Relaxed surfaces of MnB4 (Pnnm)

Miller indices refer to the conventional cell with roughly a = 4.6 Å, b = 5.4 Å, c = 2.9 Å. A slab's termination, or an adsorbate's site, needn't be the most stable one. Unless it was free, the lattice is the bulk crystal's, which may come from another functional.

A (101) slab (40 B and 10 Mn atoms, net moment 0.1 μB), relaxed in r2SCAN:
50
Lattice="5.3355 0 0 0 5.453 0 0 0 25.3431" pbc="T T F"
B 1.715 2.668 7.239
B 0.95 5.394 7.234
B 3.3 2.38 7.473
B 4.703 5.104 7.469
Mn 0.016 1.67 7.883
Mn 2.649 4.394 7.88
B 1.988 1.055 8.03
B 0.676 3.783 8.029
B 3.639 0.783 8.239
B 4.363 3.511 8.243
B 0.987 1.372 9.63
B 1.681 4.099 9.629
B 4.639 1.088 9.82
B 3.364 3.815 9.82
Mn 2.669 0.421 10.179
Mn 5.334 3.148 10.182
B 1.97 2.524 10.613
B 0.697 5.251 10.612
B 3.638 2.264 10.774
B 4.365 4.99 10.774
B 1.692 0.205 12.086
B 0.976 2.931 12.087
B 4.634 2.672 12.256
B 3.369 5.398 12.255
Mn 2.668 2.025 12.672
Mn 0 4.751 12.672
B 0.702 1.378 13.088
B 1.966 4.104 13.088
B 4.36 1.119 13.256
B 3.643 3.845 13.257
B 1.697 1.786 14.569
B 0.971 4.512 14.569
B 3.365 1.525 14.731
B 4.638 4.252 14.731
Mn 0.001 0.902 15.161
Mn 2.667 3.629 15.164
B 1.971 0.234 15.523
B 0.697 2.962 15.523
B 4.349 2.678 15.713
B 3.655 5.404 15.714
B 0.972 0.539 17.1
B 1.697 3.267 17.104
B 4.66 0.266 17.314
B 3.347 2.995 17.313
Mn 5.319 2.38 17.46
Mn 2.686 5.109 17.463
B 2.036 1.67 17.87
B 0.633 4.398 17.874
B 3.62 1.382 18.105
B 4.386 4.109 18.109
